Relaxed point defects in LiNiSnO4 (Imma)

Each is one defect in a periodic cell, named by the atoms that it adds and removes. Nearby atoms may have rearranged, and its site needn't be the most stable one. Unless it was free, the lattice is the bulk crystal's, which may come from another functional.

One O vacancy (Li12Ni12O47Sn12, net moment 14 μB), relaxed in r2SCANh:
83
Lattice="5.6764 0 -8.7074 0 0 17.4147 -8.5145 -9.211 4.3537" pbc="T T T"
Sn 2.808 -3.092 -4.353
O 4.171 -1.565 -4.315
O -1.504 -7.708 -4.246
Li 0.036 -4.645 -3.199
O 2.836 -2.821 -2.271
O 2.838 -0.286 -2.298
Ni -1.326 -7.569 -2.171
Ni 1.434 -1.546 -2.21
O 0.009 -2.788 -2.045
O -4.336 -7.683 -0.086
Sn 0.013 -3.047 0.039
O 1.337 -1.477 0.017
O -1.323 -4.589 0.05
O 1.375 -4.564 0.092
Li -2.832 -7.662 1.07
Li 2.872 -1.467 1.151
O 0.012 -5.89 2.079
O 0.003 -3.363 2.1
Ni -4.255 -4.623 2.171
Ni -1.42 -4.627 2.174
O -2.833 -5.89 2.273
O -2.838 -3.356 2.276
Li -5.667 -7.661 3.249
Li 0.011 -2.195 3.604
O -4.187 -4.63 4.308
O -1.485 -4.599 4.308
O -4.176 -7.683 4.384
O -1.485 -7.685 4.382
Sn -2.827 -6.152 4.357
O 1.518 -1.548 4.398
O 4.213 -1.541 4.422
Li -0.025 -4.672 5.524
O -2.835 -8.97 6.427
O -2.829 -6.409 6.431
O 2.852 -2.803 6.447
O 2.853 -0.275 6.416
Ni -4.218 -7.675 6.546
Ni -1.446 -7.683 6.546
Ni -1.416 -1.547 6.531
Ni 1.426 -1.541 6.536
O -5.587 -8.993 6.644
O 0.001 -2.809 6.628
O 0.006 -0.278 6.624
O -5.499 -6.301 6.652
Li -2.833 -4.617 7.606
O -7.002 -7.663 8.624
Sn -5.655 -9.207 8.678
O -4.31 -7.67 8.701
Sn -5.633 -6.119 8.695
Sn -0.029 -6.141 8.699
Sn -0.001 -3.078 8.716
O -1.346 -1.542 8.657
O 1.35 -1.546 8.658
Sn 0.004 -0.008 8.709
O -1.365 -4.595 8.794
O 1.338 -4.618 8.75
Li -2.831 -7.644 9.822
Li 2.817 -1.477 9.852
O 0.002 -5.891 10.787
O 0.008 -3.346 10.793
Ni -4.242 -4.625 10.909
Ni -1.409 -4.621 10.906
O -2.825 -3.356 11.011
O -2.831 -5.901 11.051
Li -5.674 -7.679 11.948
Li 0.006 -1.518 11.935
Sn -2.83 -9.182 12.873
O -4.197 -4.575 13.038
O -1.46 -4.609 13.04
Sn 2.83 -0.013 13.025
Sn -2.839 -6.107 13.145
Sn -2.795 -3.076 13.079
O 1.477 -1.558 13.124
O -4.164 -7.712 13.164
O -2.837 -6.31 15.145
Ni -4.337 -7.583 15.243
Ni -1.418 -1.539 15.21
O 0.009 -0.249 15.246
O -5.755 -9.006 15.346
O -5.839 -6.317 15.359
Li -2.831 -4.664 16.305
O -7.029 -7.689 17.407
O -1.318 -1.48 17.432
